Relaxed structures: amorphous SiO2/HfO2 with an oxide layer of 75% C and 25% Cs

Each slab has the added oxide between SiO2 below and HfO2 above. Learned potentials melted, quenched and relaxed it. DFT then relaxed only its middle, for up to 12 steps.

A slab (C6Cs2Hf24O109Si24), relaxed in r2SCAN:
165
Lattice="10.5 0 0 0 10.5 0 0 0 30" pbc="T T F"
O 6.418 1.572 5.119
O 6.151 4.342 5.145
O 4.098 6.416 5.12
O 1.29 6.825 5.165
O 8.534 3.008 5.292
O 9.166 7.465 5.265
O 7.341 9.453 5.426
O 0.769 2.7 5.691
Si 6.956 3.012 5.689
O 6.619 6.899 5.696
O 4.811 10.078 5.684
O 10.021 4.987 5.754
Si 5.498 5.743 5.753
Si 6.309 0.128 5.879
Si 10.364 6.546 5.895
Si 2.75 7.057 5.859
Si 7.791 7.989 5.979
O 2.642 0.963 6.149
Si 9.867 3.431 6.1
O 2.774 8.665 6.09
Si 3.431 10.082 6.513
Si 2.055 2.389 6.647
O 3.116 3.634 6.668
O 6.863 2.955 7.322
O 5.06 5.32 7.259
O 2.64 6.227 7.253
O 6.517 0.387 7.464
O 10.346 6.828 7.506
Si 3.524 4.917 7.612
O 8.091 8.083 7.587
O 9.66 3.035 7.674
O 3.594 10.123 8.119
O 1.585 2.335 8.206
Si 6.589 1.735 8.349
Si 9.029 7.041 8.426
O 8.13 5.674 8.6
O 4.297 7.708 8.827
Si 0.306 3.025 8.892
O 5.197 2.018 9.158
O 3.512 4.668 9.188
Si 3.283 8.966 9.236
O 1.666 8.595 9.439
O 7.727 1.498 9.501
O 0.772 4.52 9.466
O 9.275 7.851 9.855
O 6.381 4.085 9.993
Si 7.747 4.889 9.985
O 0.076 2.119 10.227
O 8.912 3.871 10.246
Si 4.978 7.74 10.346
O 6.562 8.126 10.427
Si 0.485 8.166 10.472
Si 5.5 2.81 10.553
Si 3.828 4.969 10.744
O 4 9.027 10.73
Si 0.973 5.108 10.994
O 4.772 6.272 10.984
O 0.555 6.675 11.008
Si 7.692 1.255 11.132
Si 7.904 7.568 11.117
O 7.805 5.986 11.172
Si 9.775 3.01 11.336
O 2.799 1.026 11.366
O 4.351 3.567 11.356
O 8.166 10.254 11.395
O 6.208 1.749 11.546
O 2.467 5.212 11.523
O 0.145 9.325 11.485
O 0.168 4.155 12.035
O 8.691 2.129 12.082
C 3.326 1.079 12.412
Si 9.288 9.592 12.404
O 8.547 8.11 12.456
O 5.295 8.268 13.272
O 3.879 1.152 13.425
O 0.738 1.542 13.52
O 6.375 4.266 13.705
O 9.642 10.292 13.743
C 0.717 0.409 13.906
O 10.49 6.754 14.335
C 5.458 7.708 14.284
O 1.436 10.005 14.292
O 2.311 6.915 14.404
C 1.146 6.883 14.49
C 5.612 4.051 14.568
O 5.718 7.066 15.213
O 4.84 3.848 15.41
O 4.083 9.405 15.684
Cs 8.39 8.97 16.145
C 4.462 10.437 16.393
Hf 1.985 9.582 16.527
O 5.681 0.218 16.641
O 0.996 7.848 16.698
O 0.663 0.455 16.774
O 3.488 0.627 16.873
Cs 0.809 3.981 16.982
O 7.078 2.407 18.537
O 9.898 6.049 18.507
O 1.867 9.415 18.542
O 9.877 2.203 18.616
O 7.085 5.84 18.562
O 7.019 9.244 18.63
O 9.736 9.328 18.644
O 4.606 2.423 18.702
O 4.567 5.825 18.669
Hf 0.465 7.665 18.743
O 4.564 9.189 18.661
Hf 0.398 0.555 18.847
Hf 5.892 0.65 18.871
Hf 5.961 4.104 19.027
Hf 5.91 7.527 19.109
O 2.261 4.087 19.7
O 2.108 7.343 19.888
O 2.071 0.887 19.963
Hf 8.572 2.416 20.114
Hf 8.65 5.781 20.103
Hf 3.266 9.347 20.084
Hf 3.29 2.448 20.181
Hf 3.269 5.731 20.182
Hf 8.393 9.325 20.207
O 7.326 0.623 20.298
O 7.329 4.111 20.421
O 4.591 0.524 20.546
O 7.332 7.527 20.492
O 9.831 0.52 20.636
O 9.878 7.624 20.601
O 4.675 4.114 20.676
O 9.783 4.109 20.662
O 4.567 7.604 20.657
O 3.444 2.337 22.28
O 8.694 2.337 22.283
O 3.444 5.839 22.281
O 8.694 5.838 22.283
O 3.445 9.337 22.28
O 8.695 9.335 22.282
O 0.722 2.334 22.483
O 5.973 2.336 22.479
O 0.722 5.833 22.481
O 5.973 5.835 22.477
O 0.723 9.334 22.48
O 5.972 9.336 22.477
Hf 4.862 0.587 22.765
Hf 10.111 0.582 22.768
Hf 4.861 4.087 22.764
Hf 10.11 4.083 22.769
Hf 4.86 7.586 22.763
Hf 10.11 7.583 22.768
Hf 2.198 2.333 23.868
Hf 7.447 2.335 23.868
Hf 2.198 5.833 23.868
Hf 7.447 5.835 23.868
Hf 2.199 9.332 23.867
Hf 7.446 9.335 23.867
O 3.495 0.585 24.237
O 8.743 0.584 24.24
O 3.493 4.085 24.236
O 8.743 4.087 24.242
O 3.494 7.586 24.239
O 8.743 7.586 24.242
O 1.053 0.582 24.293
O 6.302 0.586 24.29
O 1.052 4.084 24.296
O 6.302 4.087 24.291
O 1.054 7.583 24.293
O 6.302 7.586 24.29

A slab (C6Cs2Hf24O109Si24), relaxed in r2SCAN:
165
Lattice="10.5 0 0 0 10.5 0 0 0 30" pbc="T T F"
O 2.559 4.74 5.119
O 4.433 6.752 5.133
O 5.259 4.156 5.189
O 10.474 4.151 5.456
Si 4.066 5.213 5.567
O 2.59 8.597 5.566
O 5.133 9.379 5.629
O 5.955 1.586 5.674
O 10.284 9.016 5.844
O 7.864 3.404 5.867
Si 4.122 8.143 5.972
Si 6.244 3.152 6.053
Si 1.242 4.993 6.071
O 0.971 6.608 6.102
O 7.634 10.082 6.13
Si 6.064 0.06 6.287
Si 1.165 8.214 6.273
Si 9.262 3.897 6.531
Si 8.955 9.348 6.769
O 3.843 5.244 7.166
O 9.126 5.378 7.173
O 8.441 7.936 7.343
O 5.896 3.523 7.599
O 1.379 4.453 7.622
O 4.256 7.725 7.57
O 9.848 2.943 7.746
O 5.434 0.229 7.787
O 1.408 8.662 7.806
O 6.817 6.023 7.947
Si 8.358 6.497 8.023
O 9.446 10.3 7.983
Si 3.867 6.323 8.36
Si 0.545 3.571 8.72
Si 6.134 4.733 8.66
O 2.503 6.683 9.159
Si 1.829 8.168 9.255
Si 5.814 0.287 9.369
O 7.392 0.731 9.447
O 4.856 5.504 9.36
O 1.015 2.273 9.546
O 9.007 6.479 9.508
Si 8.804 10.398 9.47
O 7.027 4.048 9.82
O 0.218 4.602 9.896
O 5.559 9.308 10.003
O 8.408 8.97 10.074
O 2.851 9.113 10.076
O 4.872 1.317 10.238
O 0.494 8.243 10.151
O 9.979 0.388 10.486
Si 10.473 1.889 10.746
Si 9.789 5.647 10.664
O 9.067 2.664 10.793
Si 7.868 3.703 11.161
O 6.913 7.417 11.46
Si 5.804 8.638 11.469
O 2.929 2.627 11.588
O 8.67 5.021 11.621
Si 8.07 8.612 11.616
Si 4.12 1.469 11.679
O 0.278 6.356 11.745
Si 0.375 7.958 11.742
Si 3.019 9.163 11.688
O 3.201 0.195 12.085
O 4.365 8.353 12.126
O 0.792 2.068 12.151
O 6.922 9.655 12.187
O 6.974 3.234 12.367
O 9.479 8.494 12.392
O 1.708 8.552 12.444
C 1.972 2.612 12.534
O 5.099 1.663 12.901
O 3.625 5.507 12.868
Si 6.377 2.389 13.618
O 2.105 3.014 13.654
C 2.852 5.722 13.705
O 7.617 1.267 13.901
O 2.058 5.964 14.519
O 5.803 8.435 14.696
O 6.001 3.228 14.898
C 4.738 8.846 14.926
C 7.351 0.487 14.958
O 3.658 9.236 15.109
Cs 0.738 0.406 15.159
O 8.211 10.177 15.374
O 6.192 0.614 15.457
O 7.181 5.921 15.615
C 6.021 5.937 15.68
O 4.859 5.979 15.696
Cs 10.059 4.694 16.172
O 9.574 8.217 16.521
O 8.139 2.385 16.633
Hf 6.084 2.389 16.805
C 0.086 8.023 17.307
O 4.397 3.588 17.402
O 1.029 8.862 17.352
O 4.603 1.074 17.473
Hf 8.113 9.417 17.541
O 1.863 1.347 17.741
O 6.3 8.586 17.899
O 7.031 0.515 18.133
O 0.059 6.97 18.067
O 9.675 0.194 18.233
O 5.988 5.903 18.357
Hf 8.613 1.966 18.552
Hf 3.425 2.269 18.64
O 6.806 3.111 18.626
O 3.03 6.87 18.587
Hf 4.153 5.232 18.767
Hf 5.214 10.144 18.808
O 9.871 3.486 18.946
O 2.199 3.931 18.927
Hf 1.158 10.469 18.936
O 3.142 9.796 19.05
O 8.453 8.361 19.224
Hf 6.539 7.231 19.639
O 4.468 3.606 20.008
Hf 10.008 7.259 20.053
Hf 3.115 8.007 20.134
O 1.032 8.615 20.145
O 4.964 1.151 20.218
Hf 0.765 3.662 20.209
O 5.094 8.642 20.169
O 1.198 1.479 20.343
O 7.981 1.663 20.473
Hf 6.233 2.844 20.475
O 0.86 5.766 20.485
O 8.187 6.223 20.498
O 4.632 6.252 20.52
O 2.903 4.53 22.102
O 6.404 4.53 22.103
O 9.905 4.53 22.101
O 2.905 9.779 22.104
O 6.403 9.779 22.104
O 9.906 9.779 22.104
O 2.904 1.804 22.296
O 6.404 1.805 22.298
O 9.902 1.805 22.296
O 2.903 7.056 22.294
O 6.404 7.056 22.297
O 9.904 7.056 22.296
Hf 1.152 0.69 22.586
Hf 4.654 0.69 22.587
Hf 8.153 0.69 22.587
Hf 1.153 5.94 22.584
Hf 4.653 5.941 22.585
Hf 8.153 5.941 22.585
Hf 2.904 3.276 23.685
Hf 6.404 3.277 23.686
Hf 9.904 3.277 23.685
Hf 2.904 8.526 23.686
Hf 6.405 8.526 23.687
Hf 9.905 8.526 23.687
O 1.153 2.129 24.108
O 4.654 2.129 24.111
O 8.153 2.128 24.114
O 1.153 4.571 24.059
O 4.653 4.57 24.059
O 8.156 4.57 24.058
O 1.154 7.378 24.11
O 4.653 7.378 24.111
O 8.154 7.378 24.113
O 1.155 9.821 24.061
O 4.654 9.82 24.062
O 8.154 9.819 24.061

A slab (C6Cs2Hf24O109Si24), relaxed in r2SCAN:
165
Lattice="10.5 0 0 0 10.5 0 0 0 30" pbc="T T F"
O 8.712 0.802 5.063
O 3.571 0.845 5.23
O 0.924 1.578 5.177
O 3.072 6.178 5.218
O 9.361 3.34 5.305
O 2.744 3.464 5.318
O 8.337 8.736 5.504
O 6.132 10.405 5.461
Si 9.87 1.815 5.642
O 0.664 5.128 5.626
Si 2.43 1.911 5.746
O 8.807 6.131 5.714
O 4.128 8.732 5.688
Si 7.721 10.218 5.806
Si 2.249 4.91 5.867
Si 9.651 4.77 6.048
Si 4.583 10.281 5.987
Si 3.612 7.319 6.275
Si 8.448 7.494 6.544
O 9.931 1.533 7.246
O 4.711 6.505 7.153
O 7.008 7.413 7.238
O 2.352 7.602 7.284
O 2.51 1.845 7.374
O 7.852 10.403 7.419
O 2.392 4.998 7.492
O 4.439 0.126 7.59
O 9.295 4.494 7.621
O 9.434 7.773 7.822
O 7.606 2.42 7.915
O 6.715 4.896 8.003
Si 6.062 6.389 8.013
Si 8.604 1.15 8.1
Si 2.115 6.365 8.323
Si 3.667 1.329 8.392
Si 7.96 3.932 8.373
O 4.771 2.489 8.768
O 0.66 6.367 8.998
Si 9.853 7.246 9.29
O 5.869 6.851 9.548
O 9.036 0.785 9.589
O 3.119 6.555 9.558
O 2.96 0.947 9.816
O 8.285 3.724 9.941
O 3.021 3.914 10.002
O 8.734 6.356 10.074
Si 4.52 3.29 10.157
O 0.361 3.91 10.442
O 10.159 8.366 10.422
O 5.528 4.466 10.519
Si 5.613 6.032 10.917
O 0.712 0.201 11.028
Si 9.642 0.682 11.071
Si 9.413 3.595 11.081
Si 1.83 4.038 11.093
Si 2.88 6.783 11.14
O 5.697 9.844 11.187
O 2.377 8.307 11.301
Si 3.047 1.47 11.393
O 4.501 2.219 11.401
O 1.953 5.553 11.726
Si 8.431 6.142 11.674
O 9.429 2.13 11.76
O 4.365 6.605 11.76
O 2.031 2.65 11.939
O 6.854 6.189 11.92
Si 1.671 9.642 11.892
O 8.846 10.026 11.908
Si 9.73 8.666 11.993
O 9.056 4.74 12.177
O 2.86 0.16 12.343
C 5.857 9.456 12.272
O 9.007 7.361 12.568
O 0.553 8.996 12.886
O 6.018 9.046 13.346
O 6.57 1.481 13.738
C 6.283 2.606 13.727
O 6.011 3.737 13.696
O 2.95 8.454 14.595
O 0.727 4.57 14.711
Cs 6.596 6.492 15.23
C 2.769 9.346 15.316
C 0.412 5.35 15.463
O 2.578 10.259 15.997
O 3.989 5.349 16.372
O 7.763 9.098 16.634
O 5.285 1.047 16.855
O 6.361 3.049 17.028
O 9.071 7.356 17.006
O 5.014 8.246 17.059
C 8.82 8.628 17.136
C 6.32 1.757 17.208
O 1.836 7.127 17.286
Hf 3.787 6.724 17.627
O 7.255 1.135 17.768
O 9.717 9.325 17.765
Hf 5.978 9.757 17.931
O 0.127 4.473 17.98
Hf 0.167 6.414 17.999
Cs 2.727 2.597 18.112
O 5.45 5.851 18.731
Hf 6.565 4.173 18.801
O 10.226 1.772 19.093
O 8.334 5.306 19.072
O 7.542 9.486 19.195
O 4.517 9.713 19.328
O 3.069 6.167 19.531
Hf 9.937 10.45 19.544
O 5.258 2.925 19.625
Hf 9.83 3.658 19.669
O 0.341 6.564 19.949
O 7.82 2.876 19.962
O 1.294 9.929 20.015
O 1.108 3.905 20.568
Hf 4.831 6.172 20.713
Hf 3.11 9.68 20.758
Hf 8.083 6.152 20.946
O 6.383 7.503 20.948
O 6.413 4.837 20.977
Hf 1.822 5.605 21.017
Hf 7.258 9.358 21.118
O 8.944 0.263 21.242
Hf 6.295 2.539 21.245
O 6.22 0.607 21.322
O 3.741 0.885 21.497
O 9.174 4.548 21.5
O 3.706 4.688 21.518
O 3.666 7.822 21.473
O 8.86 7.949 21.471
O 2.431 2.602 23.099
O 7.686 2.62 23.098
O 2.437 6.091 23.104
O 7.689 6.12 23.097
O 2.43 9.615 23.108
O 7.683 9.609 23.106
O 4.96 2.611 23.286
O 10.208 2.613 23.3
O 4.962 6.108 23.288
O 10.216 6.114 23.297
O 4.955 9.612 23.302
O 10.209 9.611 23.312
Hf 3.839 0.863 23.588
Hf 9.097 0.863 23.59
Hf 3.84 4.358 23.582
Hf 9.096 4.366 23.584
Hf 3.848 7.857 23.586
Hf 9.096 7.861 23.595
Hf 1.18 2.609 24.687
Hf 6.425 2.615 24.678
Hf 1.179 6.105 24.689
Hf 6.43 6.111 24.678
Hf 1.181 9.609 24.696
Hf 6.427 9.613 24.686
O 7.717 4.37 25.049
O 0.029 0.864 25.121
O 2.47 0.862 25.064
O 5.277 0.868 25.111
O 7.716 0.869 25.052
O 2.47 4.349 25.058
O 0.027 4.364 25.116
O 5.275 4.362 25.108
O 0.031 7.855 25.126
O 2.472 7.853 25.052
O 5.281 7.859 25.11
O 7.72 7.862 25.062

A slab (C6Cs2Hf24O109Si24), relaxed in r2SCAN:
165
Lattice="10.5 0 0 0 10.5 0 0 0 30" pbc="T T F"
O 4.519 5.859 5.045
O 4.384 8.617 5.147
O 6.736 7.377 5.184
O 4.951 3.143 5.38
O 8.844 5.83 5.522
O 5.227 0.574 5.582
Si 5.155 7.275 5.568
O 8.979 3.137 5.721
O 2.621 10.382 5.834
O 0.638 4.596 5.979
Si 4.517 4.554 6.036
Si 8.043 7.101 6.119
Si 4.161 9.939 6.053
O 8.569 0.456 6.228
Si 9.541 4.578 6.238
O 9.036 8.365 6.181
O 1.422 2.11 6.289
Si 5.426 1.963 6.397
Si 8.461 1.982 6.743
O 3.075 4.313 6.729
Si 1.624 3.633 6.843
Si 1.598 0.597 6.87
O 6.899 2.22 6.962
Si 9.264 9.726 7.017
O 5.689 4.797 7.143
O 0.322 10.137 7.062
O 5.017 7.252 7.194
O 7.51 6.721 7.616
O 4.37 9.854 7.693
O 4.508 1.939 7.75
O 9.303 4.631 7.871
Si 6.006 6.187 7.915
O 9.339 2.092 8.124
O 2.257 0.732 8.348
O 1.1 3.578 8.396
Si 3.866 0.668 8.534
O 8.564 9.489 8.485
Si 10.008 3.449 8.756
O 5.874 5.933 9.449
O 6.859 0.931 9.891
C 6.913 2.089 9.941
O 6.969 3.244 9.988
Si 8.861 9.19 10.037
O 10.093 8.124 10.128
O 4.056 0.618 10.165
O 9.766 3.54 10.346
O 3.652 6.617 10.601
Si 4.978 5.714 10.74
O 7.515 8.475 10.656
O 1.056 6.092 10.758
O 4.451 4.183 10.924
O 9.44 10.439 10.913
O 1.59 0.67 10.97
O 8.647 6.176 11.052
Si 10.159 6.844 11.09
O 1.65 3.452 11.181
Si 3.127 0.759 11.528
Si 2.415 6.438 11.635
Si 7.417 7.125 11.571
Si 0.129 3.369 11.721
Si 0.222 0.427 11.801
Si 3.13 3.712 11.783
O 6.038 6.31 11.83
O 3.513 2.2 12.245
O 10.302 1.908 12.374
O 2.276 7.814 12.393
O 2.82 5.138 12.588
O 10.3 7.125 12.684
O 3.212 10.154 12.718
O 10.292 4.46 12.886
O 0.614 9.891 12.991
O 7.63 7.822 13.07
Si 2.064 9.118 13.346
Si 10.162 5.866 13.711
O 8.522 6.026 14.091
C 8.141 7.33 14.167
O 2.076 8.636 14.857
O 0.581 6.119 14.954
O 8.263 7.989 15.168
O 4.598 3.142 15.253
C 5.752 3.075 15.311
O 6.923 3.081 15.352
Cs 9.084 0.363 15.507
O 5.914 0.37 15.644
Hf 1.446 7.293 16.405
C 5.693 10.268 16.682
O 3.491 6.835 16.817
Cs 7.904 5.846 17.058
O 0.256 8.693 17.093
O 4.498 10.209 17.242
O 6.679 9.625 17.318
O 0.803 5.768 17.548
C 4.267 6.602 17.793
O 4.649 5.442 18.112
O 6.402 3.708 18.347
O 4.741 7.639 18.48
C 7.126 2.684 18.575
O 6.483 1.548 18.698
O 1.346 2.699 18.688
O 8.39 2.745 18.694
O 1.806 0.114 18.805
O 9.222 0.274 18.807
O 2.122 8.087 18.821
O 8.773 8.2 18.943
Hf 3.577 9.65 18.943
Hf 0.501 4.472 18.973
Hf 0.241 9.311 18.971
Hf 7.499 9.792 19.153
O 9.338 5.327 19.667
O 5.524 9.737 19.781
Hf 5.397 4.57 20.038
O 1.738 5.201 20.203
O 6.78 6.104 20.216
O 3.667 0.748 20.302
Hf 1.814 1.673 20.265
Hf 9.179 1.657 20.475
Hf 8.775 6.943 20.496
Hf 2.203 7.008 20.53
Hf 5.461 7.664 20.516
O 4.141 6.074 20.632
Hf 5.558 1.396 20.669
O 0.233 8.007 20.748
O 0.25 0.453 20.765
O 7.478 0.592 20.84
O 4.129 3.175 20.804
O 0.121 3.073 20.939
O 6.822 3.224 20.946
O 3.614 8.559 20.95
O 7.31 8.462 20.988
O 1.98 1.989 22.616
O 5.472 1.987 22.618
O 8.967 1.986 22.618
O 1.976 7.245 22.592
O 5.47 7.24 22.596
O 8.968 7.242 22.593
O 1.977 4.515 22.802
O 5.472 4.513 22.812
O 8.973 4.512 22.807
O 1.979 9.772 22.79
O 5.481 9.77 22.793
O 8.977 9.77 22.791
Hf 0.225 3.401 23.099
Hf 3.724 3.397 23.104
Hf 7.222 3.399 23.105
Hf 0.227 8.655 23.07
Hf 3.728 8.653 23.072
Hf 7.227 8.652 23.074
Hf 1.98 0.731 24.194
Hf 5.479 0.731 24.197
Hf 8.977 0.731 24.196
Hf 1.976 5.993 24.18
Hf 5.472 5.993 24.188
Hf 8.974 5.993 24.183
O 0.224 7.285 24.542
O 3.722 7.285 24.549
O 0.226 2.026 24.569
O 3.726 2.025 24.578
O 7.221 2.027 24.579
O 0.226 4.845 24.617
O 3.721 4.843 24.624
O 7.224 4.846 24.622
O 7.221 7.285 24.55
O 0.228 10.083 24.608
O 3.73 10.081 24.608
O 7.231 10.082 24.613

A slab (C6Cs2Hf24O109Si24), relaxed in r2SCAN:
165
Lattice="10.5 0 0 0 10.5 0 0 0 30" pbc="T T F"
O 7.79 6.24 5.145
O 10.41 6.859 5.135
O 4.939 6.402 5.197
O 6.233 4.165 5.37
O 9.533 4.225 5.476
O 2.525 7.428 5.52
O 0.733 9.463 5.507
O 2.498 0.951 5.685
Si 6.339 5.727 5.7
Si 9.263 5.832 5.728
O 10.414 1.648 5.792
O 7.831 2.153 5.767
O 5.089 1.95 5.929
Si 0.988 7.881 5.856
Si 1.001 0.464 6.133
Si 6.422 2.822 6.238
Si 9.294 2.764 6.201
Si 3.802 6.824 6.312
Si 3.625 1.691 6.597
O 2.949 3.075 7.084
O 3.467 5.588 7.346
O 6.349 5.993 7.307
O 4.55 7.909 7.277
O 9.305 6.053 7.352
O 0.857 7.606 7.458
O 0.977 0.293 7.739
O 1.061 4.887 7.695
O 3.947 0.714 7.83
O 9.174 3.035 7.825
O 6.599 3.22 7.825
O 7.126 8.416 7.782
Si 2.572 4.368 7.958
Si 5.906 7.375 8.012
Si 0.24 6.236 8.088
O 9.079 9.995 8.47
O 6.504 0.295 8.575
Si 7.905 3.385 8.802
Si 7.565 9.588 8.801
Si 0.089 10.272 8.972
Si 5.017 0.655 9.115
O 2.595 3.887 9.517
O 8 4.876 9.506
O 5.353 7.337 9.565
O 0.177 6.288 9.676
O 0.793 8.998 9.705
O 4.455 9.868 9.923
O 7.749 2.362 10.021
O 0.053 0.927 10.098
O 5.272 1.861 10.186
O 7.564 8.997 10.282
Si 4.565 8.4 10.55
O 3.029 8.024 10.948
Si 2.296 3.65 11.096
Si 7.935 5.162 11.116
Si 1.527 8.655 11.108
Si 6.554 2.35 11.231
Si 0.314 5.989 11.249
O 7.43 6.665 11.547
Si 0.614 0.931 11.606
O 1.506 2.315 11.647
O 1.517 4.97 11.633
Si 7.142 8.256 11.639
O 3.807 3.66 11.695
O 7.026 3.974 11.741
O 9.466 5.23 11.722
O 0.678 7.463 11.877
O 5.532 8.431 11.876
O 1.537 10.092 11.901
O 7.25 1.058 12.038
O 9.832 0.755 12.61
O 5.433 2.489 12.644
O 8.037 9.101 12.729
C 4.402 3.224 12.821
Si 8.303 0.221 12.882
O 3.976 3.557 13.92
O 4.592 0.17 14.066
O 8.081 0.552 14.489
O 9.143 6.551 14.45
C 8.009 6.759 14.489
O 6.852 6.92 14.465
C 4.512 9.791 14.804
Cs 2.278 5.668 15.011
Cs 6.737 3.649 15.488
O 4.385 8.889 15.546
C 7.6 0 15.608
O 7.135 9.334 15.605
O 2.158 2.597 15.864
O 0.995 8.334 15.864
C 0.843 9.45 16.135
O 0.652 0.089 16.29
C 3.188 2.279 16.283
O 4.301 2.007 16.499
O 7.669 0.786 16.604
O 4.755 6.322 16.667
Hf 6.109 7.776 16.995
O 7.607 6.622 17.07
O 6.596 9.43 18.274
O 2.366 1.776 18.388
O 2.638 4.44 18.416
O 2.151 9.484 18.38
O 9.718 1.655 18.509
O 6.281 4.486 18.481
Hf 4.389 5.544 18.52
O 9.68 9.633 18.536
O 9.745 4.43 18.576
O 9.919 6.885 18.584
Hf 8.121 0.368 18.67
Hf 8.161 5.726 18.829
Hf 0.928 0.553 18.883
O 5.584 7.179 18.917
O 2.886 6.864 18.973
Hf 1.06 5.788 19.122
O 7.67 1.99 19.816
Hf 2.71 2.964 19.939
O 4.537 2.122 20.003
Hf 9.659 3.045 20.039
Hf 2.595 8.567 20.025
Hf 6.102 3.259 20.13
O 7.94 7.26 20.149
Hf 9.745 8.319 20.083
Hf 6.282 8.608 20.127
O 0.905 1.96 20.419
O 4.473 4.684 20.483
O 0.958 7.251 20.498
O 4.442 9.372 20.514
O 7.958 9.837 20.515
O 0.936 4.465 20.559
O 7.994 4.495 20.555
O 0.899 9.79 20.58
O 2.693 3.341 22.211
O 6.191 3.339 22.211
O 9.692 3.34 22.212
O 2.69 8.59 22.212
O 6.192 8.59 22.214
O 9.692 8.59 22.214
O 2.693 0.615 22.407
O 6.194 0.615 22.406
O 9.692 0.614 22.411
O 2.695 5.865 22.404
O 6.191 5.865 22.407
O 9.693 5.863 22.41
Hf 0.944 4.751 22.695
Hf 4.443 4.751 22.696
Hf 7.941 4.752 22.696
Hf 0.943 10.001 22.698
Hf 4.442 10.002 22.696
Hf 7.942 10.001 22.7
Hf 2.694 2.087 23.794
Hf 6.193 2.086 23.794
Hf 9.692 2.086 23.796
Hf 2.694 7.335 23.794
Hf 6.192 7.336 23.796
Hf 9.693 7.336 23.797
O 0.943 0.938 24.221
O 4.444 0.939 24.221
O 7.942 0.939 24.225
O 0.943 3.377 24.165
O 4.442 3.379 24.167
O 7.939 3.378 24.166
O 0.946 6.186 24.22
O 4.443 6.188 24.223
O 7.941 6.189 24.22
O 0.943 8.626 24.169
O 4.439 8.629 24.166
O 7.942 8.628 24.172

A slab (C6Cs2Hf24O109Si24), relaxed in r2SCAN:
165
Lattice="10.5 0 0 0 10.5 0 0 0 30" pbc="T T F"
O 8.519 3.264 5.139
O 7.074 5.351 5.068
O 4.987 6.878 5.228
O 9.658 9.838 5.26
O 0.181 1.954 5.408
O 0.359 4.674 5.42
O 10.15 7.222 5.431
O 5.812 2.971 5.506
O 3.707 4.437 5.543
O 2.232 6.563 5.498
O 7.643 7.976 5.509
Si 7.146 3.866 5.737
Si 6.57 6.749 5.719
Si 9.993 3.36 5.831
Si 3.713 6.039 5.891
Si 9.18 8.419 5.936
Si 0.732 6.16 6
Si 0.029 0.477 6.059
O 3.584 1.677 6.151
Si 4.358 3.107 6.24
O 1.559 10.446 6.268
Si 2.772 0.63 7.11
O 6.54 6.491 7.307
O 9.819 3.483 7.442
O 7.267 3.893 7.361
O 9.779 0.637 7.504
O 3.912 6.239 7.495
O 0.684 6.24 7.63
O 9.44 8.628 7.555
O 3.672 9.899 7.711
O 4.418 3.445 7.81
O 2.139 1.494 8.338
Si 8.556 4.02 8.316
Si 5.299 6.483 8.319
O 8.817 5.601 8.639
Si 9.726 9.904 8.58
O 5.253 7.965 8.937
Si 10.256 6.32 8.995
Si 4.228 9.213 9.034
Si 4.278 3.966 9.338
O 5.331 5.248 9.417
O 0.64 10.015 9.354
O 8.43 10.094 9.545
Si 1.388 0.917 9.633
O 2.783 4.443 9.674
O 2.88 8.727 9.74
O 8.55 3.311 9.805
O 10.09 7.699 9.872
O 5.027 10.291 9.936
O 0.248 1.962 10.018
O 0.561 5.427 10.074
O 4.441 2.816 10.514
O 2.554 0.796 10.727
Si 2.013 5.361 10.755
Si 9.486 2.464 10.857
O 2.997 6.603 11.065
Si 8.251 10.251 11.162
Si 2.81 8.194 11.258
O 8.512 1.33 11.487
Si 3.543 1.834 11.496
Si 10.268 7.984 11.549
Si 5.184 10.062 11.538
O 1.345 8.474 11.849
O 9.402 9.367 11.836
O 6.779 9.839 11.769
O 4.157 8.847 11.993
O 10.22 3.157 12.149
O 1.751 4.824 12.243
O 4.657 0.925 12.27
O 9.761 6.813 12.43
O 2.48 2.464 12.548
Si 1.2 3.444 12.803
Cs 7.571 5.196 12.775
O 1.069 3.441 14.434
O 8.047 7.691 14.642
C 9.149 8.06 14.725
O 3.578 5.41 14.937
O 10.212 8.488 14.914
O 9.597 4.421 14.981
C 0.257 4.147 15.247
O 6.231 3.272 15.476
C 6.355 2.233 15.98
C 3.899 5.775 16.033
O 0.877 4.436 16.362
O 5.166 6.011 16.418
O 6.46 1.189 16.476
O 3.033 6.06 17.036
O 10.31 6.643 17.39
Cs 4.236 8.892 17.43
O 8.452 7.87 17.708
O 7.663 3.919 17.998
Hf 6.085 5.062 17.956
Hf 1.447 5.36 18.025
O 4.636 3.737 18.084
C 9.484 7.245 18.089
O 0.973 3.218 18.61
O 6.422 6.77 19.172
O 1.776 7.081 19.281
O 9.667 7.338 19.433
O 2.665 4.833 19.643
O 9.7 4.858 19.649
O 6.305 9.776 19.57
O 2.38 9.882 19.623
C 0.918 2.618 19.685
Hf 7.688 8.385 19.699
O 9.519 9.766 19.74
Hf 8.209 3.595 19.862
Hf 4.128 3.518 19.957
O 6.103 4.355 20.023
Hf 0.822 8.701 20.027
O 10.254 2.244 20.186
O 2.005 2.297 20.344
O 4.503 1.639 20.581
O 7.73 1.752 20.709
Hf 6.088 0.432 21.132
O 4.32 7.07 21.133
Hf 2.798 0.48 21.166
Hf 9.399 0.579 21.221
Hf 2.523 6.15 21.188
Hf 5.996 6.064 21.209
Hf 9.713 5.986 21.278
O 7.79 7.21 21.31
O 0.807 7.462 21.582
O 0.826 10.215 21.648
O 4.258 4.595 21.715
O 8.038 4.633 21.668
O 7.829 9.878 21.726
O 0.863 4.855 21.761
O 4.388 9.921 21.757
O 6.102 5.867 23.35
O 9.603 5.868 23.35
O 2.598 0.62 23.353
O 6.103 0.616 23.352
O 9.601 0.619 23.356
O 2.597 5.87 23.355
O 2.601 3.341 23.549
O 6.101 3.339 23.543
O 6.102 8.588 23.546
O 9.6 8.591 23.547
O 9.602 3.339 23.552
O 2.6 8.592 23.552
Hf 0.852 4.456 23.838
Hf 4.351 4.455 23.834
Hf 7.852 4.454 23.832
Hf 0.849 9.706 23.838
Hf 4.352 9.704 23.835
Hf 7.851 9.706 23.837
Hf 2.601 1.868 24.938
Hf 6.101 1.869 24.936
Hf 9.6 1.868 24.942
Hf 2.6 7.119 24.94
Hf 6.102 7.117 24.936
Hf 9.6 7.117 24.936
O 0.851 0.574 25.313
O 4.35 0.572 25.307
O 7.851 0.573 25.312
O 0.849 5.823 25.313
O 4.353 5.821 25.308
O 7.852 5.823 25.306
O 0.851 3.016 25.366
O 4.352 3.014 25.361
O 7.847 3.016 25.363
O 0.848 8.266 25.364
O 4.352 8.263 25.362
O 7.85 8.265 25.363
